Relaxed point defects in SnSi4 (I41/a)

Each is one defect in a periodic cell, named by the atoms that it adds and removes. Nearby atoms may have rearranged, and its site needn't be the most stable one. Unless it was free, the lattice is the bulk crystal's, which may come from another functional.

One interstitial Si atom (Si41Sn10, charge -2), relaxed in r2SCAN+rVV10:
51
Lattice="0 8.9168 -5.6595 8.9168 0 -5.6595 -4.4584 -4.4584 -8.4893" pbc="T T T"
Si 1.843 3.468 -17.119
Si 5.321 6.147 -15.689
Si 3.478 2.676 -15.601
Sn 0.012 4.411 -15.553
Si 2.616 0.899 -14.327
Si -0.964 2.6 -13.978
Sn 4.643 4.321 -13.939
Si 0.96 1.804 -12.894
Si 2.623 -3.588 -12.68
Sn 4.449 -0.034 -12.747
Si 2.639 5.4 -12.642
Si -2.56 3.584 -12.546
Si 6.891 3.338 -12.154
Si 1.85 3.498 -11.49
Si 6.849 5.599 -11.522
Sn -0.02 -0.028 -11.356
Si -1.822 5.491 -11.438
Si 3.508 -1.946 -11.259
Si 5.41 1.799 -11.185
Si 3.414 7.074 -11.175
Si -3.482 2.033 -11.021
Si 3.527 2.631 -10.075
Si -3.479 -2.63 -10.045
Si 5.262 6.289 -9.979
Si 1.845 -1.045 -9.871
Sn 0.011 4.441 -9.928
Si 6.944 0.781 -9.751
Si -1.837 0.949 -9.767
Si 2.7 0.843 -8.789
Si 6.169 -1.077 -8.68
Si -2.611 -0.957 -8.631
Si 0.96 -2.638 -8.378
Si 7.974 2.43 -8.401
Si -0.834 2.563 -8.375
Sn 4.283 4.485 -8.387
Si 0.882 6.278 -8.341
Si 1.08 1.664 -7.361
Si -1.047 7.108 -7.309
Si -0.929 -1.837 -7.22
Sn 4.429 -0.058 -7.093
Si 6.31 3.483 -7.071
Si 2.268 5.402 -6.64
Si 1.898 3.206 -5.821
Sn -0.033 0.031 -5.668
Sn 0.044 8.869 -5.7
Si 5.466 1.805 -5.617
Si -0.213 3.019 -4.849
Sn 0.231 5.534 -4.713
Si 3.587 2.505 -4.387
Si 1.773 -0.969 -4.097
Si 2.636 0.901 -2.951

One interstitial Si atom (Si41Sn10, charge -1, atomic moments summing to 0.4 μB), loosely relaxed in r2SCAN+rVV10:
51
Lattice="0 8.9168 -5.6595 8.9168 0 -5.6595 -4.4584 -4.4584 -8.4893" pbc="T T T"
Si 1.849 3.484 -17.105
Si 5.326 6.151 -15.689
Si 3.489 2.652 -15.621
Sn 0.005 4.427 -15.556
Si 2.617 0.904 -14.316
Si -0.958 2.602 -13.994
Sn 4.641 4.319 -13.955
Si 0.957 1.81 -12.89
Si 2.614 -3.569 -12.662
Sn 4.443 -0.041 -12.74
Si -2.558 3.587 -12.567
Si 2.641 5.388 -12.646
Si 6.858 3.32 -12.175
Si 6.847 5.575 -11.565
Si 1.839 3.502 -11.487
Si -1.827 5.489 -11.445
Sn -0.006 -0.023 -11.347
Si 3.506 -1.934 -11.24
Si 5.396 1.788 -11.177
Si 3.423 7.065 -11.183
Si -3.442 2.036 -11.033
Si 3.506 2.615 -10.076
Si -3.489 -2.623 -10.038
Si 5.291 6.316 -9.986
Sn 0 4.45 -9.933
Si 1.843 -1.033 -9.85
Si -1.819 0.94 -9.763
Si 6.941 0.781 -9.741
Si 6.176 -1.081 -8.67
Si 2.687 0.856 -8.749
Si -2.613 -0.955 -8.626
Si 0.958 -2.636 -8.373
Si 7.957 2.436 -8.381
Si -0.842 2.573 -8.384
Sn 4.344 4.456 -8.437
Si 0.891 6.284 -8.355
Si 1.054 1.696 -7.341
Si -1.029 7.115 -7.299
Si -0.932 -1.839 -7.22
Sn 4.436 -0.058 -7.085
Si 6.302 3.481 -7.032
Si 2.418 5.384 -6.781
Si 1.86 3.265 -5.787
Sn -0.035 0.025 -5.667
Sn 0.028 8.888 -5.691
Si 5.439 1.807 -5.594
Si -0.262 2.943 -4.858
Sn 0.216 5.45 -4.675
Si 3.563 2.532 -4.369
Si 1.784 -0.961 -4.106
Si 2.622 0.912 -2.95

One interstitial Si atom (Si81Sn20, charge +2), relaxed in r2SCAN+rVV10:
101
Lattice="8.9168 8.9168 -5.6595 13.3752 -4.4584 -2.8298 0 -8.9168 -11.319" pbc="T T T"
Si 20.444 -3.515 -18.261
Si 19.68 -5.407 -17.107
Si 15.99 -3.498 -17.087
Sn 8.915 -0.003 -16.971
Si 12.422 -1.835 -16.831
Si 12.422 -6.307 -15.681
Si 14.316 -2.608 -15.684
Sn 8.907 -4.455 -15.554
Sn 17.837 -4.451 -15.564
Si 15.991 -7.981 -15.427
Si 10.745 -0.956 -15.426
Si 19.676 -0.959 -15.427
Si 15.21 -9.876 -14.285
Si 11.516 -7.966 -14.278
Si 15.222 -0.953 -14.271
Si 11.521 0.936 -14.27
Sn 13.367 -4.452 -14.149
Si 7.969 -6.301 -14.012
Si 16.877 -6.3 -14.031
Si 9.865 -2.614 -14.012
Si 18.78 -2.612 -14.011
Si 9.86 -7.07 -12.858
Si 16.878 -1.85 -12.855
Si 7.964 -1.842 -12.864
Si 9.856 1.831 -12.868
Si 7.977 -10.775 -12.847
Sn 4.434 -8.905 -12.72
Sn 13.352 -8.938 -12.749
Sn 13.356 -0.022 -12.739
Si 6.299 -5.405 -12.608
Si 15.222 -5.391 -12.621
Si 11.525 -3.507 -12.602
Si 10.751 -5.4 -11.453
Si 7.071 -3.505 -11.457
Si 15.979 -3.508 -11.443
Si 10.727 3.503 -11.44
Sn 8.932 -8.919 -11.317
Si 14.26 -7.038 -11.252
Sn 8.916 -0.006 -11.311
Sn 17.836 -0.01 -11.316
Si 12.417 -10.765 -11.187
Si 5.418 -7.065 -11.192
Si 12.425 -1.855 -11.178
Si 14.337 1.813 -11.184
Si 3.48 -6.353 -10.059
Si 5.418 -2.57 -10.064
Si 12.396 -6.295 -10.026
Si 14.32 -2.614 -10.025
Si 12.394 2.559 -9.968
Si 21.329 2.613 -10.018
Sn 8.91 -4.444 -9.917
Sn 8.891 4.473 -9.882
Si 7.065 -7.991 -9.787
Si 10.749 -0.971 -9.775
Si 16.001 0.941 -9.753
Si 7.071 0.954 -9.777
Si 11.528 -7.975 -8.629
Sn 4.461 -4.463 -8.6
Si 15.217 -0.955 -8.614
Si 6.31 -0.941 -8.62
Sn 13.37 -4.46 -8.49
Si 11.493 0.886 -8.545
Si 8.023 -6.344 -8.409
Si 9.869 -2.629 -8.357
Si 7.961 2.607 -8.355
Si 16.897 2.604 -8.35
Sn 13.378 4.459 -8.36
Si 9.854 6.311 -8.348
Si 9.881 -7.088 -7.191
Si 7.969 -1.833 -7.212
Si 16.878 -1.848 -7.201
Si 18.787 1.84 -7.192
Si 9.84 1.853 -7.174
Sn 4.467 0.019 -7.088
Si 6.345 -5.43 -6.987
Si 2.558 -3.486 -7.001
Sn 13.387 -0.016 -7.049
Si 11.526 -3.516 -6.937
Si 6.301 3.508 -6.939
Si 15.264 3.486 -6.898
Si 11.484 5.427 -6.9
Si 10.766 -5.415 -5.792
Si 7.109 -3.5 -5.784
Si 10.759 3.504 -5.768
Si 7.069 5.404 -5.781
Si 4.425 -4.471 -5.641
Sn 8.911 -0.004 -5.639
Si 12.42 -1.858 -5.521
Si 3.495 -1.817 -5.531
Si 5.406 1.849 -5.522
Si 14.325 1.835 -5.508
Si 14.316 -2.626 -4.372
Si 5.428 -2.573 -4.325
Sn 8.933 -4.475 -4.226
Si 10.758 -0.951 -4.113
Si 1.823 -0.95 -4.101
Si 7.069 0.965 -4.11
Si 2.61 0.952 -2.96
Si 6.326 -0.897 -2.896
Sn 4.458 4.453 -2.829
Si 9.872 -2.61 -2.698
